Relaxed structures: Imm2 Cu2SnTe3(010) on Pm-3m MgPd(110)

1 cell of Cu2SnTe3(010) on 2 of MgPd(110), with [100] along [1-10]; the film is strained by +4.1% and +2.2% in the plane and −2.3% along its normal. The learned potential PET-MAD placed the film on the substrate, for up to three pairs of terminations. DFT then relaxed up to 6 Å on each side of the interface, with the rest of the substrate held and the rest of the film rigid, and the same atoms of each slab alone.

The interface (4 Cu, 12 Mg, 12 Pd, 2 Sn and 6 Te atoms), relaxed in r2SCAN+rVV10:
36
Lattice="0 4.4437 0 -6.2844 0 0 0 0 38.4" pbc="T T F"
Mg -3.143 2.223 7.122
Mg -0.001 2.223 7.122
Pd -4.713 0.001 7.351
Pd -1.571 0.001 7.351
Pd -4.713 2.221 9.413
Pd -1.571 2.221 9.413
Mg -3.142 4.442 9.448
Mg 0 4.442 9.448
Pd -4.713 0 11.632
Pd -1.571 0 11.632
Mg -3.142 2.222 11.632
Mg 0 2.222 11.632
Mg -6.283 0.002 13.841
Pd -4.71 2.226 13.83
Pd -1.569 2.223 13.826
Mg -3.138 0.003 13.863
Mg -6.28 2.226 16.039
Pd -4.721 0.009 16.07
Pd -1.552 0.001 16.081
Mg -3.126 2.228 16.053
Pd -4.718 2.227 18.19
Mg -3.15 0.017 18.25
Pd -1.487 2.202 18.267
Mg -6.253 4.44 18.428
Te -3.212 2.373 20.404
Cu -1.784 0.177 20.48
Sn -5.171 2.361 22.694
Te -0.771 0.14 22.803
Cu -2.261 0.147 24.956
Te -3.578 2.369 25.026
Te -0.414 0.147 26.776
Cu -5.337 2.367 26.906
Sn -2.023 0.147 29.057
Te -3.849 2.369 29.053
Cu -5.822 2.36 30.642
Te -0.523 0.141 31.355

The strained slab of Imm2 Cu2SnTe3(010) alone (4 Cu, 2 Sn and 6 Te atoms), relaxed in r2SCAN+rVV10:
12
Lattice="0 4.4437 0 -6.2844 0 0 0 0 24" pbc="T T F"
Te -3.626 2.373 6.562
Cu -2.648 0.151 7.254
Te -0.69 0.153 8.844
Sn -5.126 2.375 8.869
Cu -2.161 0.153 10.998
Te -3.514 2.375 11.147
Te -0.383 0.152 12.879
Cu -5.307 2.372 13.009
Sn -1.993 0.152 15.161
Te -3.818 2.374 15.157
Cu -5.792 2.365 16.745
Te -0.493 0.146 17.459
